Relaxed point defects in DyAlO3 (Pnma)

Each is one defect in a periodic cell, named by the atoms that it adds and removes. Nearby atoms may have rearranged, and its site needn't be the most stable one. Unless it was free, the lattice is the bulk crystal's, which may come from another functional.

One O vacancy (Al16Dy16O47, charge -2, atomic moments summing to 1.6 μB), loosely relaxed in r2SCAN:
79
Lattice="0 0 10.3412 -5.319 -7.3711 5.1706 5.319 -7.3711 5.1706" pbc="T T T"
Al 2.66 -3.688 2.597
Dy -0.312 -1.851 2.633
O 1.102 -3.349 3.664
O -1.568 -3.352 4.104
O -0.12 -5.529 4.716
Al 0.003 -3.686 5.165
Al -0.005 -0.014 5.179
Dy -2.369 -5.528 5.274
Dy 2.941 -5.528 5.258
O 0.088 -1.848 5.632
O -3.762 -7.056 6.208
O 1.564 -7.053 6.229
O 1.562 -4.004 6.231
O -1.085 -7.078 6.656
O 4.218 -7.049 6.686
O -1.088 -3.979 6.655
O -2.536 -9.211 7.33
O 2.748 -9.206 7.327
Dy 0.183 -5.528 7.749
Dy -0.28 -9.21 7.835
Al 2.645 -7.358 7.758
Al -2.651 -7.34 7.767
Al -2.652 -3.716 7.766
Al 2.646 -3.7 7.758
Dy -0.279 -1.846 7.835
O 2.533 -5.529 8.199
O 1.097 -10.744 8.806
O -4.268 -7.799 8.846
O 1.096 -7.697 8.839
O 1.097 -3.36 8.841
O -1.564 -10.727 9.277
O -1.519 -7.763 9.301
O 3.74 -7.695 9.284
O -1.518 -3.294 9.298
O -0.127 -12.9 9.875
Dy -2.422 -5.529 10.004
O -0.063 -5.529 9.999
Al -0.003 -14.731 10.335
Al -0.003 -11.069 10.335
Dy -2.97 -9.212 10.279
Dy 2.384 -9.232 10.289
Al -0.003 -7.378 10.377
Dy 2.927 -5.528 10.393
Al -0.005 -3.679 10.377
O 0.146 -9.232 10.776
O 0.145 -1.824 10.776
O 1.556 -11.372 11.379
O -3.752 -7.057 11.387
O 1.583 -7.057 11.422
O 1.582 -3.999 11.424
O -1.102 -11.38 11.855
O -1.035 -7.131 11.925
O 4.221 -7.034 11.869
O -1.036 -3.927 11.923
O -2.572 -9.223 12.496
O 2.784 -9.216 12.499
Dy 0.257 -5.529 12.834
Dy 0.365 -12.9 12.905
Al 2.661 -7.37 12.938
Al -2.642 -7.35 12.889
Al -2.642 -3.709 12.889
Dy -0.312 -9.209 12.973
O -2.745 -5.53 13.378
O 2.522 -5.529 13.382
O 1.055 -10.628 14.019
O -4.224 -7.684 13.975
O 1.101 -7.709 14.003
O -1.569 -7.708 14.447
O 3.754 -7.702 14.449
O -1.578 -10.733 14.454
O -0.125 -12.899 15.086
Dy 2.351 -9.216 15.45
Al -0.005 -11.043 15.521
Dy -2.936 -9.198 15.461
Al 0.003 -7.371 15.505
O 0.089 -9.209 15.974
O 1.566 -11.371 16.559
O -1.099 -11.394 17.039
Dy 0.338 -12.899 17.992

One O vacancy (Al16Dy16O47, charge -4, atomic moments summing to 1.7 μB), loosely relaxed in r2SCAN:
79
Lattice="0 0 10.3412 -5.319 -7.3711 5.1706 5.319 -7.3711 5.1706" pbc="T T T"
Al 2.663 -3.69 2.598
Dy -0.33 -1.835 2.613
O 1.091 -3.361 3.655
O -1.575 -3.346 4.104
O -0.115 -5.529 4.716
Al -0.003 -3.688 5.161
Al -0.013 -0.02 5.173
Dy -2.369 -5.528 5.347
Dy 2.963 -5.529 5.293
O 0.065 -1.859 5.66
O -3.768 -7.165 6.109
O 1.564 -7.062 6.214
O 1.562 -3.995 6.216
O -1.054 -7.086 6.663
O 4.186 -7.086 6.654
O -1.056 -3.972 6.663
O -2.528 -9.214 7.335
O 2.73 -9.209 7.335
Al 2.657 -7.352 7.749
Al 2.656 -3.705 7.749
Dy -0.282 -9.205 7.847
Al -2.596 -7.318 7.772
Dy 0.189 -5.528 7.769
Al -2.602 -3.738 7.773
Dy -0.283 -1.853 7.847
O 2.516 -5.528 8.179
O 1.07 -10.743 8.769
O 1.093 -7.68 8.833
O 1.094 -3.376 8.835
O -4.312 -7.902 8.886
O -1.572 -10.722 9.269
O -1.498 -7.801 9.333
O 3.715 -7.686 9.297
O -1.497 -3.257 9.331
O -0.146 -12.9 9.846
Dy -2.419 -5.53 9.99
O -0.041 -5.528 10.04
Al -0.017 -11.069 10.331
Dy -2.99 -9.217 10.273
Dy 2.365 -9.248 10.302
Al -0.005 -7.371 10.387
Dy 2.955 -5.528 10.357
Al -0.006 -3.686 10.387
O 0.138 -9.21 10.762
O 0.138 -1.847 10.763
O 1.549 -11.262 11.282
O -3.747 -7.073 11.378
O 1.592 -7.054 11.425
O 1.591 -4.002 11.427
O -1.134 -11.343 11.824
O -1.028 -7.132 11.947
O 4.214 -7.039 11.873
O -1.031 -3.925 11.945
O -2.589 -9.219 12.504
O 2.791 -9.213 12.505
Dy 0.266 -5.529 12.839
Dy 0.676 -12.904 12.925
Al 2.662 -7.367 12.939
Al -2.652 -7.345 12.893
Al -2.652 -3.713 12.892
Dy -0.33 -9.224 12.953
O -2.78 -5.529 13.361
O 2.524 -5.529 13.397
O -4.25 -7.687 13.937
O 1.09 -7.695 13.995
O 1.011 -10.523 14.059
O -1.576 -7.713 14.447
O 3.747 -7.707 14.44
O -1.602 -10.741 14.465
O -0.121 -12.899 15.151
Dy 2.33 -9.211 15.445
Al -0.012 -11.037 15.514
Dy -2.955 -9.181 15.474
Al -0.003 -7.37 15.502
Al 5.303 -7.36 15.501
O 0.065 -9.198 16.002
O 1.571 -11.355 16.551
O -1.106 -11.389 17.043
Dy 0.34 -12.9 17.965

One O vacancy (Al16Dy16O47, charge -3, atomic moments summing to 0.9 μB), loosely relaxed in r2SCAN:
79
Lattice="0 0 10.3412 -5.319 -7.3711 5.1706 5.319 -7.3711 5.1706" pbc="T T T"
Al 2.658 -3.694 2.597
Dy -0.326 -1.851 2.616
O 1.094 -3.363 3.662
O -1.57 -3.35 4.104
O -0.126 -5.529 4.718
Al -0.001 -3.684 5.165
Al -0.011 -0.031 5.181
Dy -2.361 -5.528 5.294
Dy 2.963 -5.529 5.278
O 0.075 -1.859 5.664
O -3.754 -7.087 6.158
O 1.563 -7.05 6.226
O 1.561 -4.009 6.228
O -1.072 -7.085 6.655
O 4.201 -7.069 6.668
O -1.075 -3.973 6.653
O -2.537 -9.222 7.325
O 2.735 -9.208 7.336
Dy 0.191 -5.528 7.735
Al -2.644 -7.369 7.778
Al 2.657 -7.35 7.755
Al -2.646 -3.686 7.778
Al 2.656 -3.707 7.756
Dy -0.279 -9.213 7.85
Dy -0.279 -1.844 7.85
O 2.516 -5.529 8.197
O 1.086 -10.75 8.788
O 1.096 -7.694 8.837
O 1.097 -3.362 8.839
O -4.302 -7.901 8.883
O -1.567 -10.727 9.27
O -1.508 -7.798 9.315
O 3.726 -7.691 9.295
O -1.506 -3.26 9.313
O -0.131 -12.9 9.857
Dy -2.436 -5.529 9.935
O -0.073 -5.529 9.981
Al -0.008 -14.723 10.339
Al -0.008 -11.077 10.339
Dy -2.98 -9.227 10.284
Dy 2.374 -9.239 10.284
Al -0.011 -7.372 10.376
Dy 2.944 -5.528 10.38
Al -0.012 -3.685 10.377
O 0.151 -9.229 10.767
O 0.151 -1.827 10.767
O 1.563 -11.34 11.33
O -3.752 -7.062 11.385
O 1.58 -7.046 11.419
O 1.579 -4.01 11.422
O -1.12 -11.36 11.838
O -1.027 -7.134 11.936
O 4.216 -7.029 11.867
O -1.028 -3.923 11.933
O -2.585 -9.22 12.505
O 2.783 -9.205 12.494
Dy 0.259 -5.529 12.841
Al 2.658 -7.363 12.938
Al -2.644 -7.344 12.885
Al -2.644 -3.714 12.884
Dy 0.59 -12.901 12.975
Dy -0.328 -9.209 12.955
O -2.743 -5.529 13.381
O 2.522 -5.529 13.389
O -4.234 -7.678 13.958
O 1.093 -7.695 14.001
O 1.019 -10.525 14.055
O -1.572 -7.709 14.448
O 3.751 -7.702 14.441
O -1.592 -10.737 14.464
O -0.106 -12.899 15.104
Al -0.011 -11.025 15.523
Dy -2.945 -9.19 15.456
Dy 2.34 -9.201 15.455
Al -0.001 -7.374 15.506
O 0.075 -9.198 16.006
O 1.565 -11.366 16.557
O -1.105 -11.4 17.037
Dy 0.344 -12.9 17.977

One O vacancy (Al16Dy16O47, charge -1, atomic moments summing to 0.8 μB), loosely relaxed in r2SCAN:
79
Lattice="0 0 10.3412 -5.319 -7.3711 5.1706 5.319 -7.3711 5.1706" pbc="T T T"
Dy -0.292 -1.832 2.646
O 1.102 -3.342 3.659
O -1.557 -3.352 4.092
O -0.114 -5.529 4.713
Dy -2.379 -5.529 5.246
Al 0.005 -3.687 5.162
Dy 2.926 -5.529 5.253
O 0.106 -1.835 5.6
O 1.554 -7.057 6.232
O -3.764 -7.037 6.232
O 1.552 -4.001 6.235
O -1.1 -7.066 6.659
O 4.213 -7.05 6.681
O -1.103 -3.992 6.658
O -2.539 -9.195 7.336
O 2.763 -9.213 7.314
Al -2.656 -11.048 7.771
Dy -0.285 -9.21 7.811
Al 2.643 -7.366 7.751
Al -2.651 -7.311 7.758
Dy 0.192 -5.529 7.759
Al -2.652 -3.745 7.758
Al 2.643 -3.691 7.751
Dy -0.284 -1.847 7.812
O 2.541 -5.529 8.191
O 1.1 -10.732 8.819
O -4.227 -7.691 8.83
O 1.099 -7.708 8.835
O 1.1 -3.349 8.837
O -1.56 -10.714 9.276
O -1.548 -7.686 9.285
O 3.752 -7.706 9.269
O -1.546 -3.372 9.282
O -0.135 -12.9 9.882
O 0.002 -5.529 10.01
Dy -2.325 -5.529 10.209
Al -0.005 -14.733 10.335
Al -0.004 -11.066 10.335
Dy -2.953 -9.2 10.273
Dy 2.389 -9.232 10.295
Al 0.021 -7.383 10.367
Dy 2.898 -5.529 10.397
Al 0.021 -3.674 10.367
O 0.124 -9.224 10.778
O 0.124 -1.833 10.778
O 1.554 -11.391 11.403
O 1.582 -7.076 11.43
O -3.752 -7.04 11.393
O 1.581 -3.98 11.432
O -1.107 -11.378 11.85
O -1.077 -7.075 11.873
O 4.219 -7.05 11.873
O -1.079 -3.983 11.87
O -2.556 -9.215 12.484
O 2.78 -9.233 12.507
Dy 0.274 -5.529 12.844
Dy 0.273 -12.9 12.915
Al -2.652 -7.36 12.905
Al 2.663 -7.38 12.942
Al -2.652 -3.697 12.905
Dy -0.293 -9.225 12.987
O -2.761 -5.529 13.37
O 2.529 -5.529 13.377
O 1.093 -10.735 14.001
O -4.22 -7.696 13.988
O 1.1 -7.715 13.998
O -1.565 -10.723 14.438
O -1.559 -7.706 14.435
O 3.758 -7.715 14.448
O -0.179 -12.9 15.103
Dy 2.366 -9.228 15.444
Al -0.005 -14.732 15.521
Al -0.005 -11.067 15.521
Dy -2.93 -9.196 15.466
Al 0.006 -7.37 15.504
O 0.106 -9.222 15.942
O 1.565 -11.388 16.565
O -1.102 -11.378 17.042
Dy 0.307 -12.9 18.009

One O vacancy (Al40Dy40O119, charge +2), relaxed in r2SCAN:
199
Lattice="5.319 7.3711 -10.3412 5.319 -7.3711 -10.3412 -10.638 7.3711 -5.1706" pbc="T T T"
O 2.797 5.466 -23.745
Dy -0.297 5.521 -23.176
O 1.113 4.034 -22.191
O 1.149 7.15 -22.21
O 3.766 4.031 -21.751
O -1.535 7.045 -21.76
Al 10.63 0.002 -20.668
Al 0.01 3.688 -20.678
Al 5.307 3.685 -20.669
Dy 2.405 5.527 -20.697
Al 0.007 7.387 -20.667
Dy 8.223 1.843 -20.624
Dy -2.394 9.214 -20.604
O 0.139 5.546 -20.266
O 6.858 0.319 -19.596
O 1.56 3.37 -19.598
O 6.858 3.367 -19.596
O 1.551 7.689 -19.58
O 9.505 0.317 -19.177
O -1.09 3.373 -19.158
O 4.211 3.361 -19.154
O -1.104 7.701 -19.167
O -2.538 5.53 -18.505
O 2.774 5.528 -18.506
Al 2.659 0.004 -18.075
Al 7.961 -0.008 -18.088
Dy 0.277 1.843 -18.147
Dy 5.589 1.843 -18.145
Al -2.65 3.686 -18.091
Al 2.659 3.682 -18.075
Al -2.656 7.379 -18.098
Al 2.649 7.357 -18.053
Dy 0.254 9.214 -18.128
Al -2.656 11.049 -18.098
Dy -0.263 5.523 -18.037
O -2.763 1.843 -17.682
O 7.892 1.843 -17.659
O -2.769 9.214 -17.658
O 2.541 1.843 -17.647
O 1.099 -0.324 -17.005
O 6.426 -0.324 -17.01
O -4.197 4.005 -16.983
O 1.1 4.01 -17.005
O 6.426 4.01 -17.01
O -4.214 7.04 -17.013
O 1.103 7.033 -17
O -4.214 11.388 -17.013
O 3.763 -0.323 -16.566
O -1.56 4.005 -16.557
O 3.763 4.009 -16.566
O -1.543 7.059 -16.583
O -0.125 1.843 -15.923
O 5.207 1.843 -15.932
O -0.092 9.214 -15.932
Dy 2.382 -1.835 -15.556
Dy 7.7 -1.84 -15.556
Dy 2.382 5.521 -15.556
Dy -2.929 5.574 -15.629
Al -0.01 0.007 -15.495
Al 5.318 0.001 -15.495
Dy -2.396 1.843 -15.487
Al -0.01 3.679 -15.495
Al 5.318 3.685 -15.495
Al -5.316 7.369 -15.491
Al 0.006 7.372 -15.493
Al -5.317 11.058 -15.491
Dy 2.94 1.843 -15.434
Dy -2.375 9.214 -15.44
O 5.434 -1.841 -15.064
O 5.434 5.527 -15.063
O 0.098 -1.83 -15.05
O -5.173 5.512 -15.039
O 0.098 5.515 -15.05
O -5.173 12.917 -15.039
O 6.88 -4.004 -14.425
O 1.54 0.334 -14.416
O 6.878 0.325 -14.43
O 1.539 3.351 -14.415
O 6.877 3.361 -14.43
O -3.761 7.715 -14.434
O 1.561 7.689 -14.423
O -3.761 10.712 -14.434
O -3.76 0.424 -14.331
O -3.76 3.263 -14.331
O 4.214 0.325 -13.98
O 4.213 3.361 -13.98
O -1.094 7.712 -13.986
O -1.094 10.715 -13.986
O -1.17 0.384 -13.944
O -1.17 3.302 -13.944
O -2.522 5.59 -13.404
O 2.763 -1.839 -13.342
O 2.763 5.525 -13.342
Al -2.675 -0.202 -12.981
Dy -5.201 1.843 -13
Dy 0.322 1.843 -12.986
Dy 5.59 1.843 -12.973
Al -2.675 3.888 -12.981
Dy -5.04 9.214 -12.985
Dy 0.28 9.214 -12.979
Al 2.668 -3.684 -12.915
Dy 5.042 -1.848 -12.852
Al 2.668 -0.001 -12.906
Al 2.668 3.686 -12.906
Dy 5.042 5.533 -12.852
Al -2.654 7.394 -12.919
Al 2.668 7.37 -12.915
Al -2.654 11.033 -12.919
Dy -0.231 -1.877 -12.849
Dy -5.616 5.536 -12.835
Dy -0.231 5.562 -12.849
O 2.562 1.843 -12.467
O -2.776 9.214 -12.463
O -4.17 3.906 -11.869
O 1.112 -3.363 -11.832
O 1.093 -0.322 -11.846
O 1.093 4.007 -11.845
O -4.206 7.022 -11.849
O 1.112 7.049 -11.832
O 3.768 -3.353 -11.402
O 3.767 -0.341 -11.39
O -1.623 -0.228 -11.433
O -1.622 3.914 -11.433
O -6.855 4.012 -11.419
O 3.767 4.027 -11.39
O -6.873 7.037 -11.396
O -1.553 7.026 -11.409
O 3.768 7.039 -11.401
O -6.873 11.39 -11.396
O 5.207 -5.528 -10.752
O -5.424 1.843 -10.768
O -0.132 1.843 -10.774
O 5.196 1.843 -10.764
O -5.423 9.214 -10.766
O -0.121 9.214 -10.764
Dy 2.377 -1.842 -10.391
Dy -2.914 5.53 -10.356
Dy 2.377 5.528 -10.391
Al 5.311 -3.687 -10.327
Al 0.004 0.018 -10.336
Dy 2.944 1.842 -10.253
Al -5.312 3.67 -10.325
Al 0.004 3.668 -10.336
Al -5.308 7.369 -10.337
Al -0.012 7.372 -10.328
Dy -7.694 9.214 -10.257
Dy -2.391 9.214 -10.253
Dy -2.353 1.843 -10.092
O 0.07 -1.823 -9.916
O -5.18 5.511 -9.925
O 0.07 5.509 -9.916
O 1.55 0.33 -9.256
O 1.55 3.355 -9.256
O -3.759 7.687 -9.257
O -3.768 3.367 -9.238
O 4.186 -4.002 -8.836
O -1.114 0.341 -8.815
O 4.22 0.315 -8.806
O -1.114 3.345 -8.815
O -6.423 3.356 -8.826
O 4.22 3.37 -8.806
O -6.408 7.683 -8.816
O -1.108 7.695 -8.813
O 2.765 -1.84 -8.178
O -7.857 5.528 -8.164
O -2.545 5.529 -8.164
O 2.765 5.525 -8.178
Dy 0.296 1.843 -7.779
Al 2.641 -3.677 -7.747
Dy -0.271 -1.847 -7.676
Al 2.658 0.001 -7.739
Al -2.67 3.7 -7.712
Al 2.658 3.685 -7.739
Dy -5.582 5.533 -7.696
Dy -0.27 5.533 -7.676
Al -7.969 7.371 -7.75
O -2.777 1.843 -7.326
O 2.554 1.843 -7.304
O 1.101 -0.324 -6.673
O -4.215 4.024 -6.659
O 1.101 4.009 -6.673
O -9.516 7.052 -6.641
O -1.555 -0.327 -6.223
O -6.862 3.998 -6.242
O -1.555 4.013 -6.223
O -6.879 7.051 -6.215
O -0.114 1.843 -5.58
Dy -8.248 5.483 -5.288
Dy 2.381 -1.845 -5.215
Al 0.003 -0.003 -5.153
Al -5.314 3.685 -5.152
Al 0.002 3.689 -5.153
Dy -2.382 1.843 -5.089
O 1.561 0.318 -4.084
O -3.759 3.367 -4.082
O -1.096 0.322 -3.638
O -1.097 3.363 -3.638
Dy 0.277 1.843 -2.641
O -2.765 1.843 -2.147

One O vacancy (Al40Dy40O119), relaxed in r2SCAN:
199
Lattice="5.319 7.3711 -10.3412 5.319 -7.3711 -10.3412 -10.638 7.3711 -5.1706" pbc="T T T"
O 2.773 5.532 -23.7
Dy -0.278 5.535 -23.203
O 1.102 4.019 -22.199
O 1.105 7.064 -22.196
O 3.761 4.018 -21.752
O -1.556 7.044 -21.751
Al 0.002 3.687 -20.684
Al 5.319 3.686 -20.683
Dy 2.384 5.534 -20.747
Al -0.001 7.377 -20.679
Dy 8.261 1.843 -20.611
Dy -2.383 9.214 -20.619
O 0.119 5.533 -20.25
O 6.876 0.327 -19.612
O 1.558 3.359 -19.613
O 6.876 3.359 -19.612
O 1.559 7.705 -19.614
O 9.539 0.326 -19.165
O -1.1 3.359 -19.168
O 4.217 3.358 -19.168
O -1.102 7.701 -19.166
O -2.544 5.529 -18.533
O 2.774 5.531 -18.536
Dy 0.278 1.843 -18.161
Dy 5.595 1.843 -18.16
Dy 0.28 9.214 -18.158
Al 7.98 0.002 -18.097
Al -2.658 3.685 -18.095
Al 2.66 3.687 -18.098
Al -2.659 7.372 -18.096
Al -2.659 11.056 -18.096
Dy -0.276 5.53 -18.035
O -2.772 1.843 -17.66
O 2.545 1.843 -17.661
O 7.855 1.843 -17.659
O -2.776 9.214 -17.658
O 1.103 -0.329 -17.028
O 6.422 -0.329 -17.026
O -4.215 4.015 -17.023
O 1.103 4.015 -17.029
O 6.422 4.016 -17.027
O -4.216 7.042 -17.026
O 1.103 7.044 -17.028
O -4.216 11.386 -17.026
O 3.762 -0.329 -16.583
O -1.554 4.016 -16.582
O 3.762 4.015 -16.583
O -1.557 7.043 -16.581
O -0.111 1.843 -15.946
O 5.204 1.843 -15.948
O -0.114 9.214 -15.945
Dy 2.385 -1.844 -15.577
Dy 7.701 -1.842 -15.576
Dy -2.935 5.529 -15.574
Dy 2.385 5.531 -15.578
Al 0.004 -0.001 -15.514
Al 5.319 0 -15.512
Al 0.004 3.687 -15.515
Al 5.319 3.686 -15.512
Al -5.318 7.37 -15.51
Al 0.001 7.372 -15.512
Al -5.318 11.058 -15.51
Dy -2.377 1.843 -15.436
Dy 2.937 1.843 -15.448
Dy -2.381 9.214 -15.447
O 0.116 -1.844 -15.076
O 5.433 -1.842 -15.074
O -5.203 5.527 -15.073
O 0.116 5.53 -15.076
O 5.433 5.529 -15.075
O -5.204 12.901 -15.073
O 6.878 -4.014 -14.44
O -3.76 0.33 -14.441
O 1.558 0.327 -14.442
O 6.877 0.329 -14.441
O -3.76 3.355 -14.44
O 1.558 3.358 -14.442
O 6.876 3.357 -14.441
O -3.76 7.699 -14.44
O 1.558 7.699 -14.44
O -3.76 10.729 -14.44
O -1.1 0.324 -13.998
O 4.217 0.329 -13.996
O -1.1 3.362 -13.998
O 4.217 3.357 -13.996
O -1.103 7.697 -13.995
O -1.103 10.731 -13.995
O 2.774 -1.842 -13.363
O -2.546 5.525 -13.359
O 2.774 5.528 -13.363
Dy -5.012 1.843 -12.984
Dy 0.271 1.843 -12.986
Dy 5.597 1.843 -12.989
Dy -5.042 9.214 -12.99
Dy 0.279 9.214 -12.989
Al 2.66 -3.686 -12.924
Dy -0.277 -1.842 -12.865
Dy 5.042 -1.843 -12.862
Al -2.657 0.01 -12.929
Al 2.659 0.001 -12.926
Al -2.656 3.675 -12.928
Al 2.659 3.685 -12.926
Dy -5.596 5.522 -12.861
Dy -0.277 5.528 -12.865
Dy 5.042 5.528 -12.862
Al -2.66 7.369 -12.924
Al 2.66 7.371 -12.924
Al -2.66 11.058 -12.924
O 2.546 1.843 -12.487
O -2.774 9.214 -12.488
O 1.101 -3.356 -11.857
O 1.099 -0.327 -11.857
O -4.213 3.993 -11.854
O 1.099 4.013 -11.857
O -4.217 7.038 -11.857
O 1.101 7.042 -11.857
O 3.762 -3.355 -11.41
O -1.562 -0.309 -11.411
O 3.761 -0.328 -11.41
O -6.875 4.014 -11.41
O -1.562 3.997 -11.411
O 3.761 4.015 -11.41
O -6.875 7.042 -11.411
O -1.558 7.039 -11.411
O 3.762 7.042 -11.41
O -6.875 11.386 -11.411
O 5.206 -5.528 -10.778
O -5.429 1.843 -10.773
O -0.115 1.843 -10.774
O 5.207 1.843 -10.775
O -5.431 9.214 -10.778
O -0.117 9.214 -10.778
Dy 2.379 -1.842 -10.406
Dy -2.935 5.523 -10.405
Dy 2.379 5.529 -10.406
Al 5.317 -7.37 -10.34
Al 5.317 -3.687 -10.34
Al 0.001 0.005 -10.339
Dy -2.394 1.843 -10.32
Dy 2.94 1.843 -10.275
Al -5.32 3.681 -10.337
Al 0.001 3.682 -10.339
Al -5.318 7.37 -10.342
Al 0 7.371 -10.342
Dy -7.701 9.214 -10.277
Dy -2.384 9.214 -10.276
O 0.109 -1.84 -9.908
O -5.201 5.525 -9.908
O 0.109 5.527 -9.907
O 1.558 0.329 -9.271
O -3.761 3.352 -9.272
O 1.558 3.357 -9.271
O -3.761 7.698 -9.272
O 4.22 -4.011 -8.824
O -1.103 0.329 -8.83
O 4.218 0.327 -8.825
O -6.421 3.356 -8.825
O -1.103 3.357 -8.83
O 4.218 3.359 -8.825
O -6.419 7.699 -8.826
O -1.102 7.699 -8.827
O 2.775 -1.843 -8.192
O -7.863 5.528 -8.192
O -2.545 5.527 -8.194
O 2.775 5.529 -8.192
Al 2.662 -3.687 -7.756
Al -2.657 0.006 -7.76
Al 2.66 0.001 -7.755
Dy 0.274 1.843 -7.819
Al -2.657 3.68 -7.759
Al 2.66 3.685 -7.755
Al -7.977 7.372 -7.754
Al -2.659 7.37 -7.756
Dy -0.277 -1.842 -7.692
Dy -5.595 5.527 -7.694
Dy -0.277 5.528 -7.692
O -2.774 1.843 -7.307
O 2.546 1.843 -7.318
O 1.103 -0.33 -6.686
O -4.215 4.013 -6.686
O 1.103 4.016 -6.685
O -9.534 7.042 -6.682
O -1.555 -0.327 -6.242
O -6.876 4.015 -6.24
O -1.555 4.014 -6.242
O -6.874 7.041 -6.24
O -0.112 1.843 -5.605
Dy 2.382 -1.842 -5.235
Al 0.001 0 -5.17
Al -5.318 3.686 -5.17
Al 0.001 3.686 -5.17
Dy -8.255 5.528 -5.232
Dy -2.379 1.843 -5.101
O 1.559 0.328 -4.099
O -3.761 3.357 -4.099
O -1.101 0.327 -3.654
O -1.101 3.359 -3.653
Dy 0.28 1.843 -2.648
O -2.774 1.843 -2.145
